Relaxed structures from a DFT study of tricarbonyl(2,3-dimethylbutadiene)ruthenium adsorbed on bare Ru(0001)

They can include metastable forms and reference structures, such as a clean host or a free molecule. Learned potentials proposed many of the starting structures, and made any amorphous part.

A slab (C9H10O3Ru65), relaxed in r2SCAN+rVV10 with the first 32 atoms held:
87
Lattice="10.788 0 0 -5.394 9.3427 0 0 0 27" pbc="T T F"
Ru 0 1.557 5
Ru 2.697 1.557 5
Ru 5.394 1.557 5
Ru 8.091 1.557 5
Ru -1.349 3.893 5
Ru 1.349 3.893 5
Ru 4.045 3.893 5
Ru 6.743 3.893 5
Ru -2.697 6.229 5
Ru 0 6.229 5
Ru 2.697 6.229 5
Ru 5.394 6.229 5
Ru -4.045 8.564 5
Ru -1.349 8.564 5
Ru 1.349 8.564 5
Ru 4.045 8.564 5
Ru 1.349 0.779 7.126
Ru 4.045 0.779 7.126
Ru 6.743 0.779 7.126
Ru 9.44 0.779 7.126
Ru 0 3.114 7.126
Ru 2.697 3.114 7.126
Ru 5.394 3.114 7.126
Ru 8.091 3.114 7.126
Ru -1.349 5.45 7.126
Ru 1.349 5.45 7.126
Ru 4.045 5.45 7.126
Ru 6.743 5.45 7.126
Ru -2.697 7.786 7.126
Ru 0 7.786 7.126
Ru 2.697 7.786 7.126
Ru 5.394 7.786 7.126
Ru 0.01 1.543 9.24
Ru 5.399 1.546 9.242
Ru 2.705 1.559 9.245
Ru 8.1 1.552 9.218
Ru -1.344 3.894 9.242
Ru 6.755 3.895 9.242
Ru -2.687 6.222 9.249
Ru 5.397 6.221 9.245
Ru -4.037 8.56 9.246
Ru -1.338 8.559 9.249
Ru 1.349 8.56 9.242
Ru 4.062 8.563 9.24
Ru 1.379 3.903 9.251
Ru 4.024 3.905 9.263
Ru 0.019 6.218 9.251
Ru 2.704 6.197 9.251
Ru 1.36 0.737 11.283
Ru 4.04 0.741 11.282
Ru 6.745 0.774 11.265
Ru 9.442 0.779 11.266
Ru -0.049 3.072 11.287
Ru 5.449 3.083 11.293
Ru 8.095 3.114 11.265
Ru -1.371 5.467 11.284
Ru 6.771 5.474 11.282
Ru -2.692 7.783 11.288
Ru -0.025 7.796 11.285
Ru 2.709 7.85 11.286
Ru 5.436 7.798 11.283
Ru 2.708 3.067 11.459
Ru 1.293 5.483 11.522
Ru 4.089 5.466 11.457
C 1.105 3.815 12.923
C 2.668 6.475 12.922
C 4.286 3.723 12.985
O 0.136 3.188 13.401
O 5.289 3.15 13.434
O 2.726 7.628 13.399
Ru 2.738 4.647 13.724
H 2.042 2.262 15.143
H 4.504 6.405 15.129
C 2.625 3.154 15.346
C 3.998 5.467 15.338
H 1.02 6.98 15.647
H 3.647 2.976 15.658
H 4.645 4.66 15.656
H -0.119 5.076 15.695
C 1.908 4.313 15.764
C 2.639 5.543 15.76
H 0.011 3.322 15.853
H 2.621 7.682 15.891
C 0.46 4.269 16.144
C 1.983 6.837 16.137
H 0.379 4.37 17.231
H 1.809 6.839 17.218

A slab (C9H10O3Ru65), relaxed in r2SCAN+rVV10 with the first 32 atoms held:
87
Lattice="10.788 0 0 -5.394 9.3427 0 0 0 27" pbc="T T F"
Ru 0 1.557 5
Ru 2.697 1.557 5
Ru 5.394 1.557 5
Ru 8.091 1.557 5
Ru -1.349 3.893 5
Ru 1.349 3.893 5
Ru 4.045 3.893 5
Ru 6.743 3.893 5
Ru -2.697 6.229 5
Ru 0 6.229 5
Ru 2.697 6.229 5
Ru 5.394 6.229 5
Ru -4.045 8.564 5
Ru -1.349 8.564 5
Ru 1.349 8.564 5
Ru 4.045 8.564 5
Ru 1.349 0.779 7.126
Ru 4.045 0.779 7.126
Ru 6.743 0.779 7.126
Ru 9.44 0.779 7.126
Ru 0 3.114 7.126
Ru 2.697 3.114 7.126
Ru 5.394 3.114 7.126
Ru 8.091 3.114 7.126
Ru -1.349 5.45 7.126
Ru 1.349 5.45 7.126
Ru 4.045 5.45 7.126
Ru 6.743 5.45 7.126
Ru -2.697 7.786 7.126
Ru 0 7.786 7.126
Ru 2.697 7.786 7.126
Ru 5.394 7.786 7.126
Ru 5.398 1.558 9.245
Ru -1.331 3.89 9.25
Ru 1.348 3.887 9.244
Ru 4.047 3.882 9.232
Ru 6.744 3.889 9.249
Ru -2.682 6.223 9.249
Ru 2.71 6.225 9.233
Ru 5.41 6.227 9.223
Ru -1.346 8.57 9.245
Ru 1.346 8.569 9.233
Ru 4.057 8.56 9.23
Ru 2.7 1.546 9.255
Ru 0.002 1.556 9.256
Ru 8.103 1.551 9.253
Ru 0.019 6.215 9.253
Ru -4.051 8.556 9.256
Ru 1.372 0.783 11.286
Ru 4.05 0.768 11.279
Ru 6.73 0.814 11.276
Ru 9.456 0.814 11.331
Ru -0.019 3.126 11.298
Ru 2.695 3.075 11.314
Ru 5.429 3.097 11.278
Ru 8.094 3.115 11.287
Ru -1.364 5.415 11.289
Ru 6.771 5.448 11.291
Ru -2.735 7.789 11.283
Ru -0.038 7.81 11.314
Ru 2.665 7.797 11.325
Ru 4.091 5.432 11.365
Ru 1.337 5.47 11.43
Ru 5.432 7.725 11.378
C 4.041 8.277 12.79
C 3.413 4.583 13.001
C 1.042 6.734 13.03
O 9.542 0.055 13.362
O 3.304 3.449 13.459
O 0.049 7.299 13.484
Ru 2.924 6.491 13.638
H 2.587 9.004 14.949
H 2.008 4.264 15.196
C 2.446 7.963 15.211
C 2.126 5.33 15.338
H 5.755 7.338 15.423
H 5.491 5.179 15.551
C 3.599 7.226 15.61
H 1.464 7.716 15.588
H 4.936 8.898 15.552
H 4.32 3.861 15.709
H 1.235 5.849 15.664
C 3.423 5.806 15.682
C 4.924 7.866 15.892
C 4.552 4.879 16.016
H 5.094 7.857 16.974
H 4.706 4.879 17.1

A slab (C9H10O3Ru65), relaxed in r2SCAN+rVV10 with the first 32 atoms held:
87
Lattice="10.788 0 0 -5.394 9.3427 0 0 0 27" pbc="T T F"
Ru 0 1.557 5
Ru 2.697 1.557 5
Ru 5.394 1.557 5
Ru 8.091 1.557 5
Ru -1.349 3.893 5
Ru 1.349 3.893 5
Ru 4.045 3.893 5
Ru 6.743 3.893 5
Ru -2.697 6.229 5
Ru 0 6.229 5
Ru 2.697 6.229 5
Ru 5.394 6.229 5
Ru -4.045 8.564 5
Ru -1.349 8.564 5
Ru 1.349 8.564 5
Ru 4.045 8.564 5
Ru 1.349 0.779 7.126
Ru 4.045 0.779 7.126
Ru 6.743 0.779 7.126
Ru 9.44 0.779 7.126
Ru 0 3.114 7.126
Ru 2.697 3.114 7.126
Ru 5.394 3.114 7.126
Ru 8.091 3.114 7.126
Ru -1.349 5.45 7.126
Ru 1.349 5.45 7.126
Ru 4.045 5.45 7.126
Ru 6.743 5.45 7.126
Ru -2.697 7.786 7.126
Ru 0 7.786 7.126
Ru 2.697 7.786 7.126
Ru 5.394 7.786 7.126
Ru 2.696 1.55 9.228
Ru 5.404 1.545 9.222
Ru 1.356 3.891 9.246
Ru 4.058 3.892 9.249
Ru 6.757 3.887 9.246
Ru 0.011 6.207 9.228
Ru 5.408 6.221 9.232
Ru -1.325 8.562 9.24
Ru 1.366 8.58 9.232
Ru 4.059 8.563 9.243
Ru 8.075 1.544 9.269
Ru 0.008 1.554 9.26
Ru -1.347 3.884 9.262
Ru -2.688 6.222 9.253
Ru 2.698 6.223 9.256
Ru -4.029 8.563 9.252
Ru 1.353 0.784 11.291
Ru 9.469 0.803 11.29
Ru 0.011 3.106 11.292
Ru 2.67 3.132 11.273
Ru 8.111 3.108 11.299
Ru 5.412 3.169 11.308
Ru -1.36 5.413 11.319
Ru 1.369 5.399 11.281
Ru 4.045 5.444 11.274
Ru 6.732 5.467 11.282
Ru -0.008 7.749 11.349
Ru -2.723 7.811 11.299
Ru 2.767 7.756 11.317
Ru 5.433 7.787 11.275
Ru 3.991 0.78 11.375
Ru 6.776 0.76 11.543
C 5.157 1.616 12.854
C 1.792 8.777 13.045
C -0.802 7.195 13.088
O 5.244 2.734 13.407
O 2.775 8.184 13.482
O -1.301 6.201 13.562
Ru -0.134 9.041 13.678
H 2.582 0.026 14.687
C -1.869 8.977 15.054
H 3.243 2.299 15.168
H -1.919 7.959 15.419
H 1.618 7.7 15.459
C 0.598 8.063 15.483
C 4.454 0.58 15.571
H 6.856 1.986 15.658
C 5.794 0.108 15.763
H 4.839 2.704 15.807
H -0.135 7.328 15.792
H 7.878 0.558 15.874
C 4.028 1.984 15.855
C 6.925 1.013 16.144
H 3.608 2.002 16.866
H 6.928 1.176 17.227

A slab (C9H10O3Ru65), relaxed in r2SCAN+rVV10 with the first 32 atoms held:
87
Lattice="10.788 0 0 -5.394 9.3427 0 0 0 27" pbc="T T F"
Ru 0 1.557 5
Ru 2.697 1.557 5
Ru 5.394 1.557 5
Ru 8.091 1.557 5
Ru -1.349 3.893 5
Ru 1.349 3.893 5
Ru 4.045 3.893 5
Ru 6.743 3.893 5
Ru -2.697 6.229 5
Ru 0 6.229 5
Ru 2.697 6.229 5
Ru 5.394 6.229 5
Ru -4.045 8.564 5
Ru -1.349 8.564 5
Ru 1.349 8.564 5
Ru 4.045 8.564 5
Ru 1.349 0.779 7.126
Ru 4.045 0.779 7.126
Ru 6.743 0.779 7.126
Ru 9.44 0.779 7.126
Ru 0 3.114 7.126
Ru 2.697 3.114 7.126
Ru 5.394 3.114 7.126
Ru 8.091 3.114 7.126
Ru -1.349 5.45 7.126
Ru 1.349 5.45 7.126
Ru 4.045 5.45 7.126
Ru 6.743 5.45 7.126
Ru -2.697 7.786 7.126
Ru 0 7.786 7.126
Ru 2.697 7.786 7.126
Ru 5.394 7.786 7.126
Ru 0.002 1.551 9.249
Ru 5.362 1.573 9.206
Ru 8.105 1.573 9.23
Ru -1.342 3.887 9.245
Ru 4.056 3.882 9.249
Ru 6.747 3.891 9.248
Ru -2.686 6.225 9.248
Ru 0.007 6.229 9.217
Ru 2.693 6.215 9.243
Ru 5.404 6.227 9.249
Ru 1.343 8.546 9.223
Ru 4.057 8.565 9.241
Ru 2.717 1.56 9.262
Ru 1.348 3.889 9.256
Ru -4.041 8.563 9.265
Ru -1.308 8.555 9.274
Ru 6.754 0.79 11.241
Ru 1.387 0.806 11.285
Ru -0.004 3.059 11.289
Ru 2.67 3.132 11.298
Ru 8.116 3.134 11.289
Ru -1.357 5.435 11.312
Ru 1.364 5.437 11.313
Ru 4.057 5.41 11.277
Ru 6.729 5.432 11.284
Ru -2.691 7.811 11.294
Ru 2.68 7.758 11.307
Ru 5.416 7.773 11.323
Ru 4.011 0.769 11.371
Ru 9.397 0.832 11.398
Ru 5.403 3.177 11.383
Ru 0.052 7.775 11.526
C 5.451 1.577 12.643
C 3.843 8.649 12.85
C -0.123 6.217 13.044
H -1.053 5.551 13.202
H 0.759 5.6 13.351
H -2.43 7.433 13.44
O 4.843 8.111 13.385
Ru 2.017 9.242 13.558
O 5.641 1.347 13.846
C -0.278 7.467 13.791
H 2.375 6.6 14.019
C -1.691 7.86 14.149
H -1.826 8.941 14.187
C 2.088 7.406 14.685
C 0.76 7.895 14.758
C 8.333 0.785 14.905
H -1.978 7.447 15.124
H 2.704 7.48 15.574
O 8.952 1.352 15.691
H 5.064 0.057 15.886
C 0.294 8.522 16.049
H -0.285 7.799 16.633
H 1.154 8.823 16.648

A slab (C9H10O3Ru65), relaxed in rev-vdW-DF2 with the first 32 atoms held:
87
Lattice="10.8452 0 0 -5.4226 9.3922 0 0 0 27.1431" pbc="T T F"
Ru 0 1.565 5.026
Ru 2.711 1.565 5.026
Ru 5.423 1.565 5.026
Ru 8.134 1.565 5.026
Ru -1.356 3.914 5.026
Ru 1.356 3.914 5.026
Ru 4.066 3.914 5.026
Ru 6.779 3.914 5.026
Ru -2.711 6.262 5.026
Ru 0 6.262 5.026
Ru 2.711 6.262 5.026
Ru 5.423 6.262 5.026
Ru -4.066 8.609 5.026
Ru -1.356 8.609 5.026
Ru 1.356 8.609 5.026
Ru 4.066 8.609 5.026
Ru 1.356 0.783 7.164
Ru 4.066 0.783 7.164
Ru 6.779 0.783 7.164
Ru 9.49 0.783 7.164
Ru 0 3.131 7.164
Ru 2.711 3.131 7.164
Ru 5.423 3.131 7.164
Ru 8.134 3.131 7.164
Ru -1.356 5.479 7.164
Ru 1.356 5.479 7.164
Ru 4.066 5.479 7.164
Ru 6.779 5.479 7.164
Ru -2.711 7.827 7.164
Ru 0 7.827 7.164
Ru 2.711 7.827 7.164
Ru 5.423 7.827 7.164
Ru 0.01 1.553 9.289
Ru 2.717 1.568 9.294
Ru 5.427 1.554 9.29
Ru 8.142 1.561 9.267
Ru -1.353 3.915 9.29
Ru 1.385 3.925 9.299
Ru 4.042 3.926 9.312
Ru 6.79 3.918 9.291
Ru 2.718 6.229 9.301
Ru -2.703 6.255 9.297
Ru 0.017 6.251 9.299
Ru 5.424 6.253 9.293
Ru -4.061 8.607 9.293
Ru -1.345 8.605 9.296
Ru 1.354 8.607 9.289
Ru 4.083 8.61 9.288
Ru 1.367 0.743 11.345
Ru 4.061 0.742 11.341
Ru 6.782 0.779 11.327
Ru 9.49 0.785 11.328
Ru -0.052 3.09 11.348
Ru 8.136 3.128 11.327
Ru -1.381 5.498 11.346
Ru 6.803 5.503 11.345
Ru -2.708 7.824 11.348
Ru -0.027 7.836 11.346
Ru 5.464 7.839 11.343
Ru 2.721 7.894 11.342
Ru 5.479 3.098 11.354
Ru 2.722 3.079 11.526
Ru 4.108 5.497 11.516
Ru 1.301 5.512 11.578
C 4.263 3.668 13.044
C 1.091 3.867 12.99
C 2.723 6.501 12.977
O 5.272 3.096 13.503
O 0.113 3.242 13.472
O 2.772 7.663 13.459
Ru 2.749 4.668 13.791
H 1.918 2.326 15.228
H 4.641 6.324 15.182
C 2.556 3.191 15.429
C 4.073 5.416 15.401
H 3.57 2.949 15.75
H 4.678 4.567 15.721
C 1.909 4.397 15.845
H -0.071 5.303 15.802
C 2.72 5.583 15.836
H 1.176 7.121 15.794
H -0.059 3.527 15.917
H 2.838 7.731 15.954
C 0.458 4.441 16.23
C 2.161 6.918 16.236
H 0.384 4.518 17.329
H 2.043 6.934 17.334

A slab (C9H10O3Ru65), relaxed in vdW-DF2 with the first 32 atoms held:
87
Lattice="11.1785 0 0 -5.5893 9.6809 0 0 0 27.9774" pbc="T T F"
Ru 0 1.613 5.181
Ru 2.795 1.613 5.181
Ru 5.589 1.613 5.181
Ru 8.384 1.613 5.181
Ru -1.398 4.034 5.181
Ru 1.398 4.034 5.181
Ru 4.191 4.034 5.181
Ru 6.987 4.034 5.181
Ru -2.795 6.455 5.181
Ru 0 6.455 5.181
Ru 2.795 6.455 5.181
Ru 5.589 6.455 5.181
Ru -4.191 8.874 5.181
Ru -1.398 8.874 5.181
Ru 1.398 8.874 5.181
Ru 4.191 8.874 5.181
Ru 1.398 0.807 7.384
Ru 4.191 0.807 7.384
Ru 6.987 0.807 7.384
Ru 9.782 0.807 7.384
Ru 0 3.227 7.384
Ru 2.795 3.227 7.384
Ru 5.589 3.227 7.384
Ru 8.384 3.227 7.384
Ru -1.398 5.647 7.384
Ru 1.398 5.647 7.384
Ru 4.191 5.647 7.384
Ru 6.987 5.647 7.384
Ru -2.795 8.068 7.384
Ru 0 8.068 7.384
Ru 2.795 8.068 7.384
Ru 5.589 8.068 7.384
Ru 0.013 1.609 9.584
Ru 2.797 1.616 9.574
Ru 5.599 1.605 9.569
Ru 8.392 1.61 9.555
Ru -1.397 4.03 9.573
Ru 1.418 4.045 9.584
Ru 4.175 4.036 9.588
Ru 6.99 4.037 9.587
Ru -2.793 6.446 9.583
Ru 0.018 6.444 9.581
Ru 2.808 6.434 9.581
Ru 5.592 6.447 9.573
Ru -4.184 8.879 9.579
Ru -1.385 8.864 9.582
Ru 1.399 8.866 9.579
Ru 4.201 8.88 9.572
Ru 4.199 0.744 11.671
Ru 1.411 0.791 11.694
Ru 6.994 0.801 11.67
Ru 9.785 0.819 11.676
Ru -0.05 3.186 11.709
Ru 5.649 3.2 11.706
Ru 8.378 3.221 11.674
Ru -1.443 5.67 11.678
Ru 6.988 5.661 11.694
Ru -2.793 8.063 11.693
Ru -0.012 8.062 11.692
Ru 2.792 8.142 11.703
Ru 5.642 8.097 11.675
Ru 2.855 3.156 11.864
Ru 1.313 5.644 11.903
Ru 4.226 5.724 11.871
C 0.907 4.455 13.532
C 3.333 6.67 13.5
C 4.065 3.292 13.562
O 3.262 7.821 13.939
O 5.066 2.737 13.994
O -0.042 3.807 13.97
Ru 2.855 4.806 14.252
H 5.226 5.792 15.707
H 1.353 2.822 15.851
C 4.412 5.106 15.915
C 2.23 3.439 16.006
H 4.729 4.109 16.184
H 3.133 2.9 16.256
C 2.034 4.792 16.415
C 3.18 5.664 16.382
H 0.447 6.292 16.422
H 2.204 7.622 16.438
H -0.116 4.615 16.473
H 3.965 7.671 16.504
C 0.661 5.297 16.814
C 3.087 7.112 16.821
H 0.603 5.354 17.907
H 3.045 7.141 17.916

A slab (C9H10O3Ru65), relaxed in rev-vdW-DF2 with the first 32 atoms held:
87
Lattice="10.8452 0 0 -5.4226 9.3922 0 0 0 27.1431" pbc="T T F"
Ru 0 1.565 5.026
Ru 2.711 1.565 5.026
Ru 5.423 1.565 5.026
Ru 8.134 1.565 5.026
Ru -1.356 3.914 5.026
Ru 1.356 3.914 5.026
Ru 4.066 3.914 5.026
Ru 6.779 3.914 5.026
Ru -2.711 6.262 5.026
Ru 0 6.262 5.026
Ru 2.711 6.262 5.026
Ru 5.423 6.262 5.026
Ru -4.066 8.609 5.026
Ru -1.356 8.609 5.026
Ru 1.356 8.609 5.026
Ru 4.066 8.609 5.026
Ru 1.356 0.783 7.164
Ru 4.066 0.783 7.164
Ru 6.779 0.783 7.164
Ru 9.49 0.783 7.164
Ru 0 3.131 7.164
Ru 2.711 3.131 7.164
Ru 5.423 3.131 7.164
Ru 8.134 3.131 7.164
Ru -1.356 5.479 7.164
Ru 1.356 5.479 7.164
Ru 4.066 5.479 7.164
Ru 6.779 5.479 7.164
Ru -2.711 7.827 7.164
Ru 0 7.827 7.164
Ru 2.711 7.827 7.164
Ru 5.423 7.827 7.164
Ru 0 1.56 9.298
Ru 2.728 1.567 9.306
Ru 5.391 1.582 9.255
Ru 8.147 1.58 9.279
Ru -1.351 3.908 9.293
Ru 1.354 3.911 9.305
Ru 4.076 3.905 9.295
Ru 6.782 3.913 9.296
Ru 2.707 6.249 9.291
Ru -2.701 6.258 9.296
Ru 0.006 6.263 9.268
Ru 5.432 6.259 9.298
Ru -4.063 8.609 9.312
Ru -1.318 8.601 9.323
Ru 1.349 8.592 9.271
Ru 4.077 8.61 9.289
Ru 1.395 0.811 11.346
Ru 6.788 0.794 11.302
Ru 4.077 5.439 11.339
Ru 6.768 5.463 11.346
Ru 4.034 0.776 11.428
Ru -0.004 3.076 11.35
Ru 2.684 3.15 11.359
Ru 5.43 3.188 11.439
Ru 8.159 3.152 11.351
Ru -1.365 5.465 11.373
Ru 1.374 5.467 11.373
Ru -2.71 7.85 11.353
Ru 2.694 7.801 11.368
Ru 5.447 7.813 11.384
Ru 9.446 0.835 11.457
Ru 0.05 7.819 11.583
C 5.478 1.578 12.71
C 3.855 8.694 12.917
C -0.119 6.249 13.108
H -1.05 5.573 13.275
H 0.772 5.629 13.415
O 4.869 8.155 13.449
H -2.437 7.471 13.506
Ru 2.032 9.289 13.627
O 5.68 1.358 13.921
C -0.276 7.5 13.865
H 2.386 6.63 14.082
C -1.694 7.884 14.231
H -1.833 8.971 14.292
C 2.1 7.442 14.754
C 0.766 7.933 14.831
C 8.371 0.785 14.99
H -1.982 7.444 15.204
H 2.722 7.51 15.649
O 8.99 1.353 15.788
H 5.091 0.047 15.974
C 0.3 8.555 16.131
H -0.282 7.823 16.716
H 1.165 8.857 16.736

A slab (C9H10O3Ru65), relaxed in vdW-DF2 with the first 32 atoms held:
87
Lattice="11.1785 0 0 -5.5893 9.6809 0 0 0 27.9774" pbc="T T F"
Ru 0 1.613 5.181
Ru 2.795 1.613 5.181
Ru 5.589 1.613 5.181
Ru 8.384 1.613 5.181
Ru -1.398 4.034 5.181
Ru 1.398 4.034 5.181
Ru 4.191 4.034 5.181
Ru 6.987 4.034 5.181
Ru -2.795 6.455 5.181
Ru 0 6.455 5.181
Ru 2.795 6.455 5.181
Ru 5.589 6.455 5.181
Ru -4.191 8.874 5.181
Ru -1.398 8.874 5.181
Ru 1.398 8.874 5.181
Ru 4.191 8.874 5.181
Ru 1.398 0.807 7.384
Ru 4.191 0.807 7.384
Ru 6.987 0.807 7.384
Ru 9.782 0.807 7.384
Ru 0 3.227 7.384
Ru 2.795 3.227 7.384
Ru 5.589 3.227 7.384
Ru 8.384 3.227 7.384
Ru -1.398 5.647 7.384
Ru 1.398 5.647 7.384
Ru 4.191 5.647 7.384
Ru 6.987 5.647 7.384
Ru -2.795 8.068 7.384
Ru 0 8.068 7.384
Ru 2.795 8.068 7.384
Ru 5.589 8.068 7.384
Ru 0.005 1.612 9.574
Ru 2.806 1.608 9.589
Ru 5.568 1.626 9.551
Ru 8.389 1.607 9.573
Ru -1.383 4.032 9.581
Ru 1.396 4.034 9.588
Ru 4.205 4.017 9.588
Ru 6.991 4.028 9.582
Ru 0.01 6.447 9.58
Ru 5.597 6.448 9.577
Ru -2.787 6.452 9.572
Ru 2.796 6.452 9.566
Ru -4.181 8.869 9.59
Ru -1.386 8.874 9.592
Ru 1.389 8.865 9.555
Ru 4.197 8.873 9.572
Ru 1.433 0.824 11.695
Ru 7.029 0.792 11.734
Ru 9.721 0.852 11.739
Ru 0.006 3.217 11.702
Ru 2.758 3.243 11.705
Ru 8.421 3.252 11.7
Ru -1.404 5.65 11.696
Ru 1.414 5.644 11.703
Ru 4.193 5.592 11.684
Ru 6.997 5.626 11.696
Ru 0.015 8.026 11.714
Ru 5.623 8.041 11.724
Ru -2.768 8.068 11.7
Ru 4.134 0.777 11.787
Ru 5.597 3.289 11.788
Ru 2.797 8.049 11.785
C 5.598 1.625 13.107
C 3.87 8.614 13.558
O 4.97 8.185 13.936
Ru 8.025 0.135 14.094
O 5.731 1.544 14.324
H -1.244 6.37 14.802
C 8.896 1.501 15.082
H 0.564 6.237 15.077
C -0.329 6.843 15.136
H 3.964 0.142 15.341
H -2.471 8.269 15.299
H 2.3 7.318 15.43
O 9.503 2.312 15.655
C -0.349 8.092 15.663
C -1.674 8.829 15.789
C 2.15 8.254 15.949
C 0.878 8.732 16.208
H 2.978 8.586 16.562
H 5.714 1.015 16.763
H -1.953 8.96 16.839
C 6.283 0.191 17.194
H 7.244 0.572 17.537
H 0.135 9.511 18.064
